Relaxed structures from a DFT study of these cases:
- bis(ethylbenzene)molybdenum adsorbed on a full inhibitor layer of bis(dimethylamino)dimethylsilane (bound by SiMe2(NMe2)2 → SiC4H12N* + C2H6N*; 1.1 per nm²) on bare TiN(100)
- the reaction Mo(PhEt)2 → C16H19Mo* + H* (by C-H scission, on the surface's metal atoms; Mo(PhEt)2 = bis(ethylbenzene)molybdenum) at a full inhibitor layer of bis(dimethylamino)dimethylsilane (bound by SiMe2(NMe2)2 → SiC4H12N* + C2H6N*; 1.1 per nm²) on bare TiN(100)
- the reaction [C2H6N]* + Mo(PhEt)2 → [C2H6N]Mo(PhEt)* + PhEt (Mo(PhEt)2 = bis(ethylbenzene)molybdenum) at a full inhibitor layer of bis(dimethylamino)dimethylsilane (bound by SiMe2(NMe2)2 → SiC4H12N* + C2H6N*; 1.1 per nm²) on bare TiN(100)
- the reaction Mo(PhEt)2 → Mo(PhEt)* + PhEt* (Mo(PhEt)2 = bis(ethylbenzene)molybdenum) at a full inhibitor layer of bis(dimethylamino)dimethylsilane (bound by SiMe2(NMe2)2 → SiC4H12N* + C2H6N*; 1.1 per nm²) on bare TiN(100)
- bis(ethylbenzene)molybdenum adsorbed on a full inhibitor layer of bis(dimethylamino)dimethylsilane (bound by SiMe2(NMe2)2 → SiC4H12N* + C2H6N*; 1.1 per nm²), less one molecule per cell, on bare TiN(100)
- the reaction Mo(PhEt)2 → Mo(PhEt)* + PhEt* (Mo(PhEt)2 = bis(ethylbenzene)molybdenum) at a full inhibitor layer of bis(dimethylamino)dimethylsilane (bound by SiMe2(NMe2)2 → SiC4H12N* + C2H6N*; 1.1 per nm²), less one molecule per cell, on bare TiN(100)
- the reaction Mo(PhEt)2 → C16H19Mo* + H* (by C-H scission, on the surface's metal atoms; Mo(PhEt)2 = bis(ethylbenzene)molybdenum) at a full inhibitor layer of bis(dimethylamino)dimethylsilane (bound by SiMe2(NMe2)2 → SiC4H12N* + C2H6N*; 1.1 per nm²), less one molecule per cell, on bare TiN(100)
- the reaction [C2H6N]* + Mo(PhEt)2 → [C2H6N]Mo(PhEt)* + PhEt (Mo(PhEt)2 = bis(ethylbenzene)molybdenum) at a full inhibitor layer of bis(dimethylamino)dimethylsilane (bound by SiMe2(NMe2)2 → SiC4H12N* + C2H6N*; 1.1 per nm²), less one molecule per cell, on bare TiN(100)

They can include metastable forms and reference structures, such as a clean host or a free molecule. Learned potentials proposed many of the starting structures, and made any amorphous part.

A slab (C22H38MoN82SiTi80), relaxed in r2SCAN+rVV10 with the first 80 atoms held:
224
Lattice="13.3585 0 0 0 13.3585 0 0 0 27.5" pbc="T T F"
N 0 0 6
N 6.679 0 6
Ti 4.676 0.668 6
Ti 11.355 0.668 6
N 2.672 1.336 6
N 9.351 1.336 6
Ti 0.668 2.004 6
Ti 7.347 2.004 6
N 5.343 2.672 6
N 12.023 2.672 6
Ti 3.34 3.34 6
Ti 10.019 3.34 6
N 1.336 4.008 6
N 8.015 4.008 6
Ti 6.011 4.676 6
Ti 12.691 4.676 6
N 4.008 5.343 6
N 10.687 5.343 6
Ti 2.004 6.011 6
Ti 8.683 6.011 6
N 0 6.679 6
N 6.679 6.679 6
Ti 4.676 7.347 6
Ti 11.355 7.347 6
N 2.672 8.015 6
N 9.351 8.015 6
Ti 0.668 8.683 6
Ti 7.347 8.683 6
N 5.343 9.351 6
N 12.023 9.351 6
Ti 3.34 10.019 6
Ti 10.019 10.019 6
N 1.336 10.687 6
N 8.015 10.687 6
Ti 6.011 11.355 6
Ti 12.691 11.355 6
N 4.008 12.023 6
N 10.687 12.023 6
Ti 2.004 12.691 6
Ti 8.683 12.691 6
Ti 0 0 8.112
Ti 6.679 0 8.112
N 4.676 0.668 8.112
N 11.355 0.668 8.112
Ti 2.672 1.336 8.112
Ti 9.351 1.336 8.112
N 0.668 2.004 8.112
N 7.347 2.004 8.112
Ti 5.343 2.672 8.112
Ti 12.023 2.672 8.112
N 3.34 3.34 8.112
N 10.019 3.34 8.112
Ti 1.336 4.008 8.112
Ti 8.015 4.008 8.112
N 6.011 4.676 8.112
N 12.691 4.676 8.112
Ti 4.008 5.343 8.112
Ti 10.687 5.343 8.112
N 2.004 6.011 8.112
N 8.683 6.011 8.112
Ti 0 6.679 8.112
Ti 6.679 6.679 8.112
N 4.676 7.347 8.112
N 11.355 7.347 8.112
Ti 2.672 8.015 8.112
Ti 9.351 8.015 8.112
N 0.668 8.683 8.112
N 7.347 8.683 8.112
Ti 5.343 9.351 8.112
Ti 12.023 9.351 8.112
N 3.34 10.019 8.112
N 10.019 10.019 8.112
Ti 1.336 10.687 8.112
Ti 8.015 10.687 8.112
N 6.011 11.355 8.112
N 12.691 11.355 8.112
Ti 4.008 12.023 8.112
Ti 10.687 12.023 8.112
N 2.004 12.691 8.112
N 8.683 12.691 8.112
N -0.001 0.001 10.228
Ti 4.696 0.661 10.223
Ti 11.356 0.682 10.203
N 2.671 1.334 10.238
N 9.351 1.34 10.232
Ti 0.649 2.024 10.226
Ti 7.336 1.991 10.235
N 5.344 2.669 10.235
Ti 3.344 3.327 10.217
Ti 10.045 3.343 10.23
N 8.021 4.006 10.238
Ti 6.007 4.67 10.222
N 4.006 5.352 10.237
Ti 1.994 6.009 10.218
Ti 8.687 6.017 10.21
N 0.003 6.673 10.241
N 6.679 6.679 10.235
Ti 11.367 7.33 10.231
Ti 4.684 7.373 10.205
N 2.672 8.016 10.231
N 9.344 8.015 10.237
Ti 0.663 8.677 10.217
Ti 7.309 8.698 10.217
N 12.02 9.348 10.23
Ti 3.376 10.015 10.226
Ti 10.017 10.009 10.209
N 1.342 10.683 10.233
N 8.014 10.685 10.236
Ti 6.002 11.352 10.241
Ti 12.687 11.354 10.203
N 4.01 12.025 10.236
N 10.681 12.025 10.236
Ti 2.014 12.692 10.22
Ti 8.659 12.695 10.233
N 6.677 13.352 10.245
N 12.024 2.684 10.272
N 1.334 4.013 10.266
Ti 12.691 4.674 10.268
N 10.691 5.342 10.268
N 5.344 9.354 10.26
Ti 2.59 1.352 12.217
Ti 9.363 1.351 12.217
Ti 5.361 2.767 12.233
Ti 8.019 4.008 12.224
Ti 4 5.353 12.222
Ti 6.679 6.666 12.224
Ti 2.686 8.027 12.218
Ti 9.352 8.021 12.218
Ti 12.014 9.367 12.215
Ti 1.311 10.688 12.214
Ti 8.016 10.67 12.225
Ti 3.968 11.932 12.237
Ti 10.67 12.01 12.221
Ti 13.353 13.327 12.209
N 11.341 0.638 12.303
N 0.679 1.979 12.345
Ti 1.389 4.026 12.307
Ti 10.641 5.34 12.297
Ti 0.014 6.713 12.277
N 4.673 7.327 12.323
N 11.347 7.366 12.35
Ti 6.801 13.338 12.32
N 7.346 2.012 12.375
Ti 12.047 2.703 12.43
N 3.341 3.343 12.395
N 9.995 3.333 12.377
N 6.012 4.685 12.403
N 12.695 4.685 12.387
N 2.027 6.032 12.353
N 8.685 6.018 12.385
N 0.668 8.698 12.368
N 7.353 8.676 12.362
N 3.33 10.018 12.369
N 10.016 10.01 12.387
N 6.011 11.355 12.352
N 12.681 11.354 12.38
N 1.997 12.688 12.375
N 8.705 12.684 12.403
Ti 5.361 9.328 12.535
N 4.652 0.676 12.683
H 11.969 1.607 13.961
H 0.081 7.638 14.289
Si 4.877 0.535 14.395
N 5.273 9.135 14.526
Mo 12.785 4.505 14.553
N 6.577 0.032 14.657
H 0.933 2.129 14.653
H 3.177 9.029 14.661
H 3.859 11.581 14.738
C 12.121 2.342 14.791
H 11.068 7.051 14.802
H 7.375 1.985 14.872
H 5.185 3.003 14.905
C 13.212 6.745 14.872
H 7.342 9.142 14.91
H 6.14 11.318 14.863
H 9.262 4.481 14.998
H 8.515 0.657 15.143
H 1.952 6.183 15.105
H 4.027 7.531 15.135
H 7.848 11.768 15.06
H 2.728 12.887 15.135
H 3.546 2.46 15.218
H 8.983 6.208 15.2
C 4.075 8.639 15.155
C 3.778 12.588 15.173
C 7.483 0.99 15.299
C 4.596 2.16 15.289
C 0.113 2.332 15.334
C 11.862 6.47 15.255
H 6.533 7.63 15.345
C 6.415 8.733 15.314
C 6.813 12.072 15.266
H 10.025 2.192 15.359
C 0.934 5.979 15.409
C 11.043 2.123 15.738
C 9.067 5.263 15.74
H 8.098 5.069 16.208
H 4.012 8.936 16.214
H 4.064 12.468 16.224
H 4.853 2.055 16.348
C 11.565 5.506 16.255
H 7.311 1.035 16.383
C 0.637 5.058 16.432
H 6.319 9.063 16.362
H 6.695 12.115 16.357
C 0.302 1.943 16.696
C 10.175 5.283 16.784
H 1.428 4.463 16.869
C 12.66 4.853 16.857
C 11.254 1.803 17.044
H 1.316 1.825 17.068
H 10.175 4.339 17.335
H 9.654 12.892 17.278
C 12.605 1.67 17.515
H 9.962 6.067 17.523
H 9.198 1.977 17.574
H 12.464 4.089 17.595
C 10.111 1.533 17.982
C 9.892 0.037 18.218
H 12.776 1.35 18.538
H 10.792 12.928 18.622
H 10.296 2.026 18.944
H 9.074 13.219 18.92

A slab (C6H18N82SiTi80), relaxed in r2SCAN+rVV10 with the first 80 atoms held:
187
Lattice="13.3585 0 0 0 13.3585 0 0 0 25" pbc="T T F"
N 0 0 6
N 6.679 0 6
Ti 4.676 0.668 6
Ti 11.355 0.668 6
N 2.672 1.336 6
N 9.351 1.336 6
Ti 0.668 2.004 6
Ti 7.347 2.004 6
N 5.343 2.672 6
N 12.023 2.672 6
Ti 3.34 3.34 6
Ti 10.019 3.34 6
N 1.336 4.008 6
N 8.015 4.008 6
Ti 6.011 4.676 6
Ti 12.691 4.676 6
N 4.008 5.343 6
N 10.687 5.343 6
Ti 2.004 6.011 6
Ti 8.683 6.011 6
N 0 6.679 6
N 6.679 6.679 6
Ti 4.676 7.347 6
Ti 11.355 7.347 6
N 2.672 8.015 6
N 9.351 8.015 6
Ti 0.668 8.683 6
Ti 7.347 8.683 6
N 5.343 9.351 6
N 12.023 9.351 6
Ti 3.34 10.019 6
Ti 10.019 10.019 6
N 1.336 10.687 6
N 8.015 10.687 6
Ti 6.011 11.355 6
Ti 12.691 11.355 6
N 4.008 12.023 6
N 10.687 12.023 6
Ti 2.004 12.691 6
Ti 8.683 12.691 6
Ti 0 0 8.112
Ti 6.679 0 8.112
N 4.676 0.668 8.112
N 11.355 0.668 8.112
Ti 2.672 1.336 8.112
Ti 9.351 1.336 8.112
N 0.668 2.004 8.112
N 7.347 2.004 8.112
Ti 5.343 2.672 8.112
Ti 12.023 2.672 8.112
N 3.34 3.34 8.112
N 10.019 3.34 8.112
Ti 1.336 4.008 8.112
Ti 8.015 4.008 8.112
N 6.011 4.676 8.112
N 12.691 4.676 8.112
Ti 4.008 5.343 8.112
Ti 10.687 5.343 8.112
N 2.004 6.011 8.112
N 8.683 6.011 8.112
Ti 0 6.679 8.112
Ti 6.679 6.679 8.112
N 4.676 7.347 8.112
N 11.355 7.347 8.112
Ti 2.672 8.015 8.112
Ti 9.351 8.015 8.112
N 0.668 8.683 8.112
N 7.347 8.683 8.112
Ti 5.343 9.351 8.112
Ti 12.023 9.351 8.112
N 3.34 10.019 8.112
N 10.019 10.019 8.112
Ti 1.336 10.687 8.112
Ti 8.015 10.687 8.112
N 6.011 11.355 8.112
N 12.691 11.355 8.112
Ti 4.008 12.023 8.112
Ti 10.687 12.023 8.112
N 2.004 12.691 8.112
N 8.683 12.691 8.112
Ti 4.692 0.662 10.227
Ti 11.356 0.667 10.211
N 2.677 1.331 10.241
N 9.355 1.339 10.234
Ti 0.67 2.003 10.222
Ti 7.339 1.991 10.234
N 5.343 2.669 10.238
N 12.022 2.673 10.237
Ti 3.341 3.328 10.223
Ti 10.02 3.344 10.213
N 1.335 4.008 10.237
N 8.016 4.01 10.236
Ti 6.007 4.671 10.227
Ti 12.688 4.68 10.217
N 10.687 5.347 10.237
N 4.007 5.351 10.238
Ti 2.005 6.011 10.217
Ti 8.688 6.019 10.216
N 0.003 6.68 10.239
N 6.678 6.68 10.238
Ti 11.359 7.346 10.221
Ti 4.681 7.373 10.208
N 2.669 8.016 10.236
N 9.343 8.019 10.24
Ti 0.664 8.685 10.219
Ti 7.312 8.696 10.221
N 12.022 9.352 10.238
Ti 3.373 10.012 10.23
Ti 10.022 10.013 10.217
N 1.341 10.683 10.238
N 8.016 10.686 10.239
Ti 6.003 11.352 10.241
Ti 12.688 11.355 10.212
N 4.009 12.023 10.239
N 10.682 12.023 10.238
Ti 2.011 12.69 10.23
Ti 8.663 12.699 10.235
N 6.677 13.353 10.244
N 13.357 13.356 10.237
N 5.344 9.353 10.261
Ti 2.58 1.367 12.23
Ti 9.375 1.358 12.225
Ti 12.033 2.673 12.231
Ti 5.361 2.768 12.233
Ti 1.334 4.024 12.228
Ti 8.032 4.014 12.224
Ti 3.987 5.35 12.224
Ti 10.685 5.343 12.23
Ti 0.002 6.679 12.232
Ti 6.678 6.665 12.228
Ti 2.671 8.02 12.23
Ti 9.356 8.012 12.226
Ti 12.021 9.354 12.23
Ti 1.31 10.687 12.222
Ti 8.018 10.67 12.226
Ti 3.971 11.931 12.24
Ti 10.679 12.025 12.229
Ti 13.345 13.344 12.228
N 4.667 7.324 12.328
Ti 6.808 13.345 12.315
N 11.359 0.671 12.384
N 0.662 2.007 12.4
N 7.353 2.017 12.371
N 3.334 3.343 12.386
N 10.026 3.345 12.389
N 6.011 4.683 12.403
N 12.69 4.682 12.387
N 2 6.017 12.388
N 8.689 6.015 12.387
N 11.354 7.348 12.385
N 0.661 8.684 12.386
N 7.355 8.675 12.363
N 3.328 10.015 12.371
N 10.02 10.012 12.388
N 6.014 11.357 12.352
N 12.685 11.353 12.386
N 1.996 12.691 12.386
N 8.71 12.687 12.4
Ti 5.359 9.325 12.537
N 4.657 0.678 12.684
Si 4.9 0.522 14.393
N 5.277 9.148 14.527
N 6.613 0.057 14.649
H 3.182 9.07 14.675
H 3.961 11.533 14.723
H 7.337 2.038 14.866
H 5.128 2.995 14.912
H 7.346 9.156 14.909
H 6.222 11.338 14.854
H 8.547 0.765 15.072
H 4.01 7.56 15.143
H 7.921 11.822 15.051
H 2.782 12.8 15.118
C 4.076 8.666 15.164
C 3.841 12.536 15.159
C 7.504 1.043 15.272
C 4.583 2.128 15.305
H 3.521 2.384 15.261
C 6.419 8.75 15.317
C 6.881 12.104 15.258
H 6.538 7.647 15.354
H 4.025 8.964 16.223
H 4.126 12.421 16.211
H 6.76 12.143 16.349
H 7.369 1.066 16.361
H 4.867 2.027 16.357
H 6.325 9.085 16.363

A slab (C22H38MoN82SiTi80), relaxed in r2SCAN+rVV10 with the first 80 atoms held:
224
Lattice="13.3585 0 0 0 13.3585 0 0 0 27.5" pbc="T T F"
N 0 0 6
N 6.679 0 6
Ti 4.676 0.668 6
Ti 11.355 0.668 6
N 2.672 1.336 6
N 9.351 1.336 6
Ti 0.668 2.004 6
Ti 7.347 2.004 6
N 5.343 2.672 6
N 12.023 2.672 6
Ti 3.34 3.34 6
Ti 10.019 3.34 6
N 1.336 4.008 6
N 8.015 4.008 6
Ti 6.011 4.676 6
Ti 12.691 4.676 6
N 4.008 5.343 6
N 10.687 5.343 6
Ti 2.004 6.011 6
Ti 8.683 6.011 6
N 0 6.679 6
N 6.679 6.679 6
Ti 4.676 7.347 6
Ti 11.355 7.347 6
N 2.672 8.015 6
N 9.351 8.015 6
Ti 0.668 8.683 6
Ti 7.347 8.683 6
N 5.343 9.351 6
N 12.023 9.351 6
Ti 3.34 10.019 6
Ti 10.019 10.019 6
N 1.336 10.687 6
N 8.015 10.687 6
Ti 6.011 11.355 6
Ti 12.691 11.355 6
N 4.008 12.023 6
N 10.687 12.023 6
Ti 2.004 12.691 6
Ti 8.683 12.691 6
Ti 0 0 8.112
Ti 6.679 0 8.112
N 4.676 0.668 8.112
N 11.355 0.668 8.112
Ti 2.672 1.336 8.112
Ti 9.351 1.336 8.112
N 0.668 2.004 8.112
N 7.347 2.004 8.112
Ti 5.343 2.672 8.112
Ti 12.023 2.672 8.112
N 3.34 3.34 8.112
N 10.019 3.34 8.112
Ti 1.336 4.008 8.112
Ti 8.015 4.008 8.112
N 6.011 4.676 8.112
N 12.691 4.676 8.112
Ti 4.008 5.343 8.112
Ti 10.687 5.343 8.112
N 2.004 6.011 8.112
N 8.683 6.011 8.112
Ti 0 6.679 8.112
Ti 6.679 6.679 8.112
N 4.676 7.347 8.112
N 11.355 7.347 8.112
Ti 2.672 8.015 8.112
Ti 9.351 8.015 8.112
N 0.668 8.683 8.112
N 7.347 8.683 8.112
Ti 5.343 9.351 8.112
Ti 12.023 9.351 8.112
N 3.34 10.019 8.112
N 10.019 10.019 8.112
Ti 1.336 10.687 8.112
Ti 8.015 10.687 8.112
N 6.011 11.355 8.112
N 12.691 11.355 8.112
Ti 4.008 12.023 8.112
Ti 10.687 12.023 8.112
N 2.004 12.691 8.112
N 8.683 12.691 8.112
Ti 4.691 0.667 10.136
Ti 11.365 0.65 10.216
N 9.353 1.339 10.233
Ti 0.676 1.998 10.225
Ti 7.325 1.991 10.234
N 5.341 2.662 10.239
N 12.026 2.67 10.236
Ti 3.353 3.323 10.231
Ti 10.02 3.339 10.212
N 1.339 4.008 10.239
N 8.016 4.007 10.234
Ti 6.005 4.663 10.229
Ti 12.689 4.684 10.218
N 10.687 5.344 10.235
N 4.008 5.35 10.236
Ti 2.007 6.016 10.217
Ti 8.689 6.017 10.217
N 0.006 6.683 10.235
N 6.682 6.676 10.236
Ti 11.361 7.349 10.2
Ti 4.688 7.375 10.204
N 2.669 8.02 10.235
N 9.341 8.02 10.24
Ti 0.652 8.702 10.228
Ti 7.313 8.696 10.218
Ti 3.37 10.016 10.228
Ti 10.042 10.016 10.216
N 8.015 10.685 10.235
Ti 5.998 11.353 10.236
N 10.683 12.019 10.245
Ti 1.999 12.69 10.244
Ti 8.665 12.699 10.233
N 6.668 13.354 10.246
N 2.684 1.329 10.254
N 5.343 9.356 10.262
N 12.023 9.354 10.261
N 1.335 10.689 10.278
Ti 12.684 11.351 10.267
N 4.007 12.033 10.261
N 0 13.35 10.261
Ti 9.368 1.361 12.222
Ti 12.029 2.684 12.224
Ti 1.344 4.021 12.227
Ti 8.039 4.012 12.218
Ti 3.989 5.347 12.221
Ti 10.685 5.346 12.234
Ti 0 6.676 12.236
Ti 6.685 6.667 12.222
Ti 2.681 8.016 12.225
Ti 9.361 8.002 12.241
Ti 8.001 10.663 12.216
Ti 13.354 0.022 12.303
N 11.348 0.694 12.35
Ti 2.619 1.357 12.254
Ti 5.364 2.764 12.261
N 4.675 7.322 12.306
N 11.351 7.331 12.288
N 0.682 8.673 12.331
N 9.99 9.997 12.282
Ti 1.347 10.677 12.321
N 12.683 11.346 12.336
Ti 3.992 11.96 12.26
Ti 10.616 12.033 12.315
Ti 6.802 13.341 12.331
N 0.676 2.013 12.391
N 7.35 2.017 12.363
N 3.342 3.347 12.393
N 10.027 3.344 12.388
N 6.015 4.684 12.388
N 12.694 4.683 12.38
N 2.008 6.022 12.387
N 8.689 6.009 12.385
N 7.356 8.671 12.356
Ti 12.005 9.314 12.38
N 3.336 10.027 12.394
N 6.011 11.355 12.364
N 2.016 12.703 12.371
N 8.692 12.689 12.395
Ti 5.355 9.33 12.544
N 4.635 0.663 12.923
H 10.791 11.63 14.159
H 5.792 3.344 14.527
N 5.29 9.04 14.526
Mo 12.546 11.336 14.473
N 6.793 0.113 14.649
Si 5.139 0.82 14.566
H 0.436 0.893 14.585
H 3.25 8.517 14.622
C 11.892 9.229 14.745
H 7.837 1.948 14.796
H 8.838 0.483 14.949
H 0.894 5.869 14.915
H 0.498 8.358 14.862
H 7.336 9.346 14.918
H 9.779 9.67 14.874
H 6.121 11.466 14.882
H 2.036 12.339 14.87
H 4.375 7.181 14.983
C 12.795 8.16 14.98
C 10.527 8.89 14.972
H 7.878 11.707 14.987
C 5.228 2.617 15.127
H 12.489 4.052 15.077
C 4.212 8.272 15.094
C 0.141 13.351 15.122
C 7.872 0.939 15.203
H 4.212 3.005 15.23
C 6.9 12.132 15.25
C 10.121 7.608 15.323
H 6.753 7.726 15.316
C 6.477 8.801 15.311
C 1.06 12.287 15.324
H 11.429 0.597 15.364
C 12.419 6.871 15.385
C 11.059 6.587 15.507
H 9.067 7.399 15.478
C 12.174 13.209 15.608
C 0.14 5.861 15.715
H 4.021 12.253 15.734
H 10.725 5.596 15.797
H 2.588 10.217 15.78
C 4.159 13.324 15.902
H 3.177 0.417 16.048
C 13.025 4.434 15.951
H 5.694 2.64 16.118
H 0.515 3.774 16.14
H 4.087 8.47 16.17
C 0.743 11.173 16.161
H 7.811 0.994 16.299
H 6.846 12.18 16.346
H 6.336 9.091 16.365
C 11.849 12.118 16.483
H 0.674 6.218 16.605
H 1.429 9.196 16.617
C 1.822 10.215 16.56
H 4.713 0.075 16.84
H 12.36 4.365 16.815
C 12.819 11.146 16.772
H 10.846 12.019 16.876
H 12.546 10.29 17.379
C 2.449 10.585 17.906
H 2.845 11.602 17.884
H 3.266 9.905 18.158
H 1.708 10.533 18.706

A slab (C22H38MoN82SiTi80), relaxed in r2SCAN+rVV10 with the first 80 atoms held:
224
Lattice="13.3585 0 0 0 13.3585 0 0 0 27.5" pbc="T T F"
N 0 0 6
N 6.679 0 6
Ti 4.676 0.668 6
Ti 11.355 0.668 6
N 2.672 1.336 6
N 9.351 1.336 6
Ti 0.668 2.004 6
Ti 7.347 2.004 6
N 5.343 2.672 6
N 12.023 2.672 6
Ti 3.34 3.34 6
Ti 10.019 3.34 6
N 1.336 4.008 6
N 8.015 4.008 6
Ti 6.011 4.676 6
Ti 12.691 4.676 6
N 4.008 5.343 6
N 10.687 5.343 6
Ti 2.004 6.011 6
Ti 8.683 6.011 6
N 0 6.679 6
N 6.679 6.679 6
Ti 4.676 7.347 6
Ti 11.355 7.347 6
N 2.672 8.015 6
N 9.351 8.015 6
Ti 0.668 8.683 6
Ti 7.347 8.683 6
N 5.343 9.351 6
N 12.023 9.351 6
Ti 3.34 10.019 6
Ti 10.019 10.019 6
N 1.336 10.687 6
N 8.015 10.687 6
Ti 6.011 11.355 6
Ti 12.691 11.355 6
N 4.008 12.023 6
N 10.687 12.023 6
Ti 2.004 12.691 6
Ti 8.683 12.691 6
Ti 0 0 8.112
Ti 6.679 0 8.112
N 4.676 0.668 8.112
N 11.355 0.668 8.112
Ti 2.672 1.336 8.112
Ti 9.351 1.336 8.112
N 0.668 2.004 8.112
N 7.347 2.004 8.112
Ti 5.343 2.672 8.112
Ti 12.023 2.672 8.112
N 3.34 3.34 8.112
N 10.019 3.34 8.112
Ti 1.336 4.008 8.112
Ti 8.015 4.008 8.112
N 6.011 4.676 8.112
N 12.691 4.676 8.112
Ti 4.008 5.343 8.112
Ti 10.687 5.343 8.112
N 2.004 6.011 8.112
N 8.683 6.011 8.112
Ti 0 6.679 8.112
Ti 6.679 6.679 8.112
N 4.676 7.347 8.112
N 11.355 7.347 8.112
Ti 2.672 8.015 8.112
Ti 9.351 8.015 8.112
N 0.668 8.683 8.112
N 7.347 8.683 8.112
Ti 5.343 9.351 8.112
Ti 12.023 9.351 8.112
N 3.34 10.019 8.112
N 10.019 10.019 8.112
Ti 1.336 10.687 8.112
Ti 8.015 10.687 8.112
N 6.011 11.355 8.112
N 12.691 11.355 8.112
Ti 4.008 12.023 8.112
Ti 10.687 12.023 8.112
N 2.004 12.691 8.112
N 8.683 12.691 8.112
Ti 4.695 0.66 10.215
Ti 11.355 0.664 10.21
N 2.674 1.33 10.239
N 9.351 1.338 10.231
Ti 0.661 2.02 10.212
Ti 7.333 1.988 10.229
N 5.341 2.668 10.236
N 12.023 2.674 10.25
Ti 3.341 3.33 10.22
Ti 10.036 3.348 10.206
N 8.016 4.007 10.234
Ti 6.004 4.671 10.221
N 4.006 5.353 10.236
Ti 1.994 6.007 10.213
Ti 8.689 6.017 10.21
N 6.68 6.679 10.236
Ti 11.366 7.342 10.226
Ti 4.687 7.373 10.203
N 2.671 8.017 10.235
N 9.344 8.021 10.24
Ti 0.657 8.693 10.222
Ti 7.309 8.699 10.215
N 12.021 9.35 10.238
Ti 3.377 10.015 10.23
Ti 10.031 10.015 10.224
N 1.343 10.683 10.242
N 8.017 10.685 10.235
Ti 12.685 11.343 10.212
Ti 6 11.353 10.239
N 4.009 12.024 10.239
N 10.682 12.023 10.233
Ti 2.012 12.683 10.23
Ti 8.66 12.693 10.232
N 0.001 13.354 10.235
N 6.676 13.352 10.241
N 1.334 4.012 10.259
Ti 12.688 4.682 10.322
N 10.688 5.347 10.259
N 0.003 6.681 10.263
N 5.345 9.354 10.26
Ti 2.59 1.347 12.221
Ti 9.352 1.351 12.215
Ti 5.361 2.767 12.232
Ti 8.016 4.001 12.216
Ti 4.002 5.358 12.221
Ti 6.677 6.662 12.225
Ti 2.69 8.026 12.224
Ti 9.35 8.025 12.222
Ti 1.31 10.688 12.24
Ti 8.015 10.675 12.22
Ti 3.972 11.93 12.241
Ti 10.674 12.028 12.232
Ti 0.001 13.329 12.219
Ti 12.011 2.603 12.313
N 9.985 3.323 12.337
Ti 1.402 4.011 12.306
Ti 10.619 5.364 12.313
Ti 0.028 6.749 12.299
N 4.673 7.33 12.327
Ti 12.014 9.369 12.269
Ti 6.8 13.345 12.314
N 11.353 0.656 12.383
N 0.68 1.967 12.353
N 7.346 2.014 12.367
N 3.343 3.34 12.392
N 6.01 4.685 12.401
N 12.694 4.691 12.353
N 2.032 6.035 12.358
N 8.675 6.018 12.397
N 11.334 7.374 12.355
N 0.677 8.693 12.356
N 7.354 8.678 12.353
N 3.338 10.018 12.378
N 10.005 10.017 12.376
N 6.014 11.357 12.353
N 12.686 11.357 12.352
N 2.002 12.689 12.388
N 8.7 12.684 12.397
Ti 5.373 9.324 12.541
N 4.658 0.677 12.69
Mo 12.594 4.482 14.256
Si 4.907 0.559 14.4
N 5.363 9.136 14.53
N 6.615 0.081 14.653
H 3.281 8.996 14.67
H 3.951 11.591 14.763
H 10.125 11.733 14.795
H 7.34 2.062 14.861
H 5.175 3.04 14.881
H 7.434 9.21 14.89
H 6.207 11.366 14.878
H 11.39 12.961 14.923
H 8.561 0.794 15.014
H 12.334 7.607 15.022
H 10.623 9.408 14.985
H 7.907 11.837 15.067
H 2.778 12.869 15.125
H 11.9 1.679 15.175
H 3.557 2.465 15.232
H 4.144 7.524 15.188
C 4.178 8.633 15.178
C 12.619 8.636 15.225
C 11.664 9.65 15.181
C 3.834 12.599 15.191
C 7.524 1.065 15.253
C 4.614 2.187 15.283
H 6.679 7.678 15.348
C 6.523 8.776 15.309
C 6.872 12.131 15.275
H 10.046 3.349 15.351
C 12.021 10.981 15.414
C 10.983 12.062 15.401
C 12.11 2.684 15.524
H 9.444 5.784 15.459
C 0.585 8.943 15.526
H 0.896 2.378 15.647
C 11.052 3.629 15.643
H 1.321 8.147 15.567
C 0.953 10.264 15.746
C 13.355 11.278 15.681
C 0.084 3.075 15.811
H 0.289 12.311 15.854
H 1.983 10.511 15.975
C 11.307 4.962 16.09
H 10.525 6.945 16.214
H 4.112 8.96 16.23
H 4.102 12.498 16.248
H 7.427 1.08 16.347
H 4.895 2.097 16.338
C 0.351 4.402 16.255
C 10.16 5.915 16.279
C 12.639 5.318 16.421
H 6.43 9.113 16.355
H 6.757 12.182 16.366
H 1.367 4.715 16.452
H 12.85 6.33 16.745
C 10.492 12.41 16.809
H 9.753 13.212 16.785
H 10.041 11.538 17.285
H 11.327 12.739 17.43
C 9.449 5.707 17.618
H 9.06 4.689 17.694
H 8.612 6.4 17.73
H 10.137 5.862 18.451
